Relaxed surfaces of MgHgCd2Te4 (I-42m)

Miller indices refer to the conventional cell with roughly a = 6.5 Å, c = 13.1 Å. A slab's termination, or an adsorbate's site, needn't be the most stable one. Unless it was free, the lattice is the bulk crystal's, which may come from another functional.

A (110) slab (6 Cd, 3 Hg, 3 Mg and 12 Te atoms), relaxed in r2SCAN with the first 8 atoms held:
24
Lattice="8.0143 0 0 -2.694 7.5479 0 0 0 25.9562" pbc="T T F"
Cd 4.007 0 11.84
Te 3.989 2.837 11.807
Cd -1.347 3.774 11.84
Te -1.365 6.611 11.873
Mg 0 0 14.149
Te -0.018 2.797 14.149
Hg 2.66 3.774 14.149
Te 2.68 6.625 14.149
Te -1.439 6.663 6.977
Te 3.858 2.93 7.075
Cd 3.64 0.274 7.824
Cd 6.285 4.027 7.824
Hg -2.574 7.463 9.407
Mg 2.686 3.756 9.459
Te 0.05 2.803 9.569
Te 2.697 6.559 9.569
Te -1.33 6.587 16.382
Te 4.037 2.803 16.453
Cd -1.28 3.738 16.55
Cd 1.37 7.497 16.55
Hg 7.618 0.279 18.174
Mg 2.297 4.03 18.173
Te -0.087 2.921 18.965
Te 2.541 6.648 18.965

A (102) slab (10 Cd, 5 Hg, 5 Mg and 20 Te atoms), relaxed in r2SCAN:
40
Lattice="6.5298 0 0 0 18.4984 0 0 0 23.6787" pbc="T T F"
Te 1.592 4.631 6.985
Te 1.616 9.258 6.982
Te 1.609 13.831 7.04
Te 1.548 18.467 7.054
Hg 2.849 2.296 7.806
Cd 2.917 6.933 7.783
Mg 2.91 11.543 7.787
Cd 2.884 16.163 7.823
Cd 0.133 4.643 9.398
Hg 0.278 9.256 9.439
Mg 0.123 18.493 9.44
Te 5.052 2.295 9.531
Te 5.015 11.535 9.541
Cd 0.154 13.844 9.45
Te 5.029 6.966 9.579
Te 5.057 16.189 9.553
Te 1.688 0.028 11.801
Cd 3.389 2.324 11.819
Te 1.749 4.662 11.787
Mg 3.399 6.944 11.839
Hg 3.347 16.193 11.839
Te 1.749 9.227 11.892
Cd 3.389 11.564 11.86
Te 1.688 13.861 11.877
Te 5.015 2.354 14.137
Te 5.029 6.923 14.1
Te 5.052 11.593 14.148
Te 5.057 16.198 14.126
Cd 0.154 0.045 14.229
Hg 0.278 4.632 14.239
Mg 0.123 13.894 14.238
Cd 0.133 9.246 14.28
Mg 2.91 2.345 15.891
Cd 2.917 6.956 15.896
Hg 2.849 11.592 15.873
Cd 2.884 16.224 15.855
Te 1.609 0.058 16.639
Te 1.548 13.92 16.625
Te 1.616 4.631 16.697
Te 1.592 9.258 16.694

A (001) slab (4 Cd, 2 Hg, 2 Mg and 8 Te atoms), relaxed in r2SCAN:
16
Lattice="6.5298 0 0 0 6.5298 0 0 0 27.4811" pbc="T T F"
Cd 0 3.265 8.709
Te 4.638 1.431 8.774
Te 1.892 5.098 8.774
Hg 0 0 10.431
Mg 3.265 3.265 10.456
Te 1.618 1.69 12.092
Te 4.912 4.84 12.092
Cd 3.265 0 13.662
Cd 0 3.265 13.819
Te 4.883 1.575 15.389
Te 1.647 4.955 15.389
Mg 0 0 17.026
Hg 3.265 3.265 17.05
Te 1.373 1.833 18.708
Te 5.156 4.696 18.708
Cd 3.265 0 18.773

A (101) slab (12 Cd, 6 Hg, 6 Mg and 24 Te atoms), relaxed in r2SCAN:
48
Lattice="6.5298 0 0 0 14.6382 0 0 0 31.9124" pbc="T T F"
Te 1.264 10.995 7.575
Te 4.713 3.524 7.827
Hg 0.05 5.261 8.481
Cd 3.06 9.818 9.056
Te 4.698 13.768 9.118
Cd 6.059 1.474 9.266
Te 1.968 6.771 9.497
Mg 0.066 11.842 9.854
Mg 3.319 4.379 10.145
Te 1.71 2.192 10.852
Te 5.065 9.602 10.897
Cd 3.366 14.493 11.449
Cd 0.108 7.3 11.633
Te 1.584 12.433 12.212
Te 4.968 5.104 12.288
Hg 3.324 10.342 13.029
Hg 0.077 2.874 13.108
Te 4.876 0.717 13.73
Te 1.673 8.116 13.836
Cd 3.317 5.902 14.472
Cd 0.03 13.181 14.455
Te 1.728 3.678 15.26
Te 4.943 10.997 15.279
Mg 3.307 1.464 15.923
Mg 0.042 8.842 15.99
Te 1.678 13.948 16.633
Te 4.993 6.628 16.652
Cd 0.052 4.404 17.44
Cd 3.295 11.763 17.458
Te 4.938 2.19 18.076
Te 1.611 9.589 18.182
Hg 3.342 7.432 18.805
Hg 0.059 14.602 18.883
Te 1.703 5.202 19.624
Te 4.849 12.511 19.701
Cd 3.373 3.006 20.279
Cd 0.101 10.452 20.463
Te 1.8 0.704 21.015
Te 4.975 8.114 21.06
Mg 0.055 5.927 21.767
Mg 3.331 13.102 22.058
Te 5.233 3.535 22.415
Cd 2.795 8.832 22.646
Te 1.433 11.176 22.795
Cd 6.325 0.488 22.857
Hg 3.315 5.045 23.431
Te 1.448 6.782 24.085
Te 4.529 13.95 24.337
